Relaxed structures from a DFT study of La in place of Hf paired with a vacancy of O at the 180° domain wall on (010) in polar orthorhombic (Pca21) HfO2

They can include metastable forms and reference structures, such as a clean host or a free molecule. Learned potentials proposed many of the starting structures, and made any amorphous part.

The defect with the wall at one place (Hf71LaO143, charge +1), relaxed in r2SCAN+rVV10:
215
Lattice="5.0433 5.2312 0 -5.0433 5.2312 0 -0.0006 0.0002 45.3435" pbc="T T T"
O -1.33 1.548 0.009
O 1.214 3.773 0.018
O -1.308 4.079 0.017
O 3.735 4.079 0.017
O -3.851 6.304 0.009
O 1.192 6.304 0.009
O -1.33 6.78 0.009
O 1.213 9.004 0.018
Hf 0.015 2.527 1.21
Hf -2.507 5.324 1.21
Hf 2.536 5.324 1.21
Hf 0.015 7.759 1.21
O 1.744 1.895 2.238
O -0.777 5.955 2.238
O 4.266 5.955 2.238
O 1.744 7.127 2.238
O -0.834 3.368 2.843
O -3.356 4.483 2.843
O 1.687 4.483 2.843
O -0.834 8.599 2.843
Hf -2.575 2.77 3.873
Hf 2.468 2.77 3.873
Hf -0.053 5.081 3.873
Hf -0.053 10.312 3.873
O -1.307 1.41 4.87
O -3.828 6.441 4.87
O 1.215 6.441 4.87
O -1.307 6.641 4.87
O 1.23 3.831 5.252
O -1.292 4.019 5.252
O 3.752 4.019 5.252
O 1.23 9.062 5.252
Hf -0.038 2.453 6.208
Hf -2.559 5.397 6.208
Hf 2.484 5.397 6.208
Hf -0.037 7.684 6.208
O 1.788 1.924 7.211
O -0.733 5.926 7.21
O 4.31 5.926 7.211
O 1.788 7.156 7.21
O -0.723 3.304 7.93
O -3.244 4.547 7.93
O 1.799 4.547 7.93
O -0.723 8.535 7.93
Hf -2.554 2.788 8.883
Hf 2.49 2.787 8.883
Hf -0.033 5.062 8.882
Hf -0.032 10.293 8.883
O -1.3 1.388 9.871
O -3.822 6.461 9.873
O 1.22 6.462 9.87
O -1.301 6.62 9.87
O 1.24 3.842 10.28
O -1.281 4.006 10.281
O 3.762 4.007 10.282
O 1.24 9.074 10.281
Hf -0.03 2.448 11.205
Hf -2.55 5.401 11.207
Hf 2.489 5.402 11.204
Hf -0.031 7.678 11.206
O 1.8 1.922 12.221
O -0.715 5.922 12.214
O 4.318 5.928 12.221
O 1.803 7.156 12.217
O -0.696 3.296 12.946
O -3.217 4.548 12.945
O 1.826 4.553 12.943
O -0.699 8.528 12.945
Hf -2.527 2.784 13.882
Hf 2.508 2.789 13.884
Hf -0.01 5.061 13.884
Hf -0.013 10.29 13.878
O -1.275 1.388 14.903
O -3.813 6.453 14.883
O 1.239 6.461 14.881
O -1.288 6.618 14.872
O 1.26 3.835 15.284
O -1.255 4.006 15.296
O 3.789 4.019 15.298
O 1.265 9.07 15.284
Hf -0.008 2.447 16.215
Hf -2.543 5.39 16.198
Hf 2.509 5.41 16.22
Hf -0.008 7.689 16.201
O 1.819 1.903 17.218
O -0.733 5.94 17.206
O 1.806 7.159 17.236
O 4.288 5.963 17.332
O 1.814 4.528 17.911
O -0.667 8.543 17.944
O -0.677 3.278 17.962
O -3.187 4.523 17.963
Hf 2.568 2.777 18.85
Hf -0.016 5.087 18.833
Hf -2.49 2.777 18.913
Hf 0.046 10.288 18.94
O 1.278 6.44 19.82
O -3.766 6.492 19.88
O -1.237 6.661 19.897
O 1.286 3.859 20.213
O -1.224 4.039 20.239
O -1.226 1.377 20.265
O 3.799 4.075 20.312
O 1.289 9.04 20.299
Hf 0.097 2.608 21.228
Hf 2.357 5.344 21.174
Hf -2.474 5.386 21.243
Hf 0.028 7.644 21.285
O -0.638 5.811 22.191
O 1.823 7.027 22.286
O 1.618 1.717 22.354
O -0.853 8.456 22.839
O -3.041 4.405 22.871
O 1.776 4.435 22.885
O -0.689 3.005 22.994
La 5.023 5.231 23.822
Hf -2.575 2.757 24.036
Hf 2.478 2.762 24.049
Hf -0.031 5.062 24.013
O 1.232 6.409 24.941
O -1.243 6.619 24.899
O -1.353 1.496 25.125
O -3.723 6.536 25.102
O 1.175 3.849 25.311
O -1.316 4.057 25.288
O 1.226 9.045 25.34
O 3.659 3.951 25.373
Hf -0.043 2.499 26.418
Hf -2.564 5.368 26.396
Hf 2.469 5.382 26.383
Hf -0.07 7.719 26.353
O -0.851 6 27.373
O 4.179 5.997 27.432
O 1.644 7.086 27.401
O 1.639 1.833 27.485
O -0.853 3.39 27.977
O -3.341 4.49 27.99
O 1.681 4.483 27.97
O -0.807 8.583 27.99
Hf -2.544 2.7 29.038
Hf -0.012 5.16 29.039
Hf 0.006 10.393 29.049
Hf 2.527 2.719 29.053
O -1.307 1.483 30.216
O 1.162 3.699 30.226
O -1.355 4.171 30.231
O 3.692 4.183 30.236
O 1.219 6.384 30.21
O -1.299 6.703 30.21
O 1.166 8.918 30.237
O -3.831 6.389 30.257
Hf -0.152 2.711 31.464
Hf -2.676 5.136 31.475
Hf 2.362 5.151 31.47
Hf -0.16 7.947 31.473
O -1.873 3.346 32.471
O 3.161 3.348 32.463
O 0.646 4.506 32.468
O 0.647 9.731 32.477
O -1.775 6.009 33.048
O 0.749 7.077 33.044
O 0.738 1.853 33.059
O 3.266 6.003 33.052
Hf -0.061 0.158 34.129
Hf -0.061 5.387 34.126
Hf -2.586 7.7 34.126
Hf 2.461 7.699 34.127
O 1.18 3.822 35.096
O -1.341 4.035 35.096
O 3.701 4.034 35.094
O 1.181 9.051 35.097
O -1.333 1.408 35.473
O -3.853 6.448 35.474
O 1.189 6.447 35.469
O -1.333 6.639 35.469
Hf -0.075 2.784 36.465
Hf -2.597 5.071 36.464
Hf 2.446 5.072 36.464
Hf -0.076 8.014 36.463
O -1.892 3.315 37.442
O 3.15 3.314 37.441
O 0.629 4.541 37.441
O 0.629 9.772 37.441
O 0.633 1.923 38.147
O -1.888 5.932 38.146
O 3.155 5.932 38.147
O 0.634 7.154 38.145
Hf -0.072 0.167 39.136
Hf -0.072 5.399 39.136
Hf -2.593 7.688 39.136
Hf 2.45 7.687 39.136
O 1.189 3.832 40.116
O -1.333 4.023 40.116
O 3.71 4.023 40.116
O 1.189 9.063 40.116
O -1.333 1.417 40.492
O -3.854 6.438 40.492
O 1.189 6.438 40.492
O -1.333 6.648 40.492
Hf -0.057 2.771 41.473
Hf -2.579 5.083 41.473
Hf 2.465 5.083 41.473
Hf -0.057 8.003 41.473
O -1.782 3.382 42.532
O -4.303 4.472 42.532
O 0.74 4.472 42.532
O -1.782 8.614 42.532
O 0.657 1.893 43.121
O -1.864 5.962 43.121
O 3.179 5.961 43.121
O 0.657 7.124 43.121
Hf 2.381 2.529 44.133
Hf -0.141 5.325 44.132
Hf 4.902 5.325 44.132
Hf 2.381 7.76 44.133
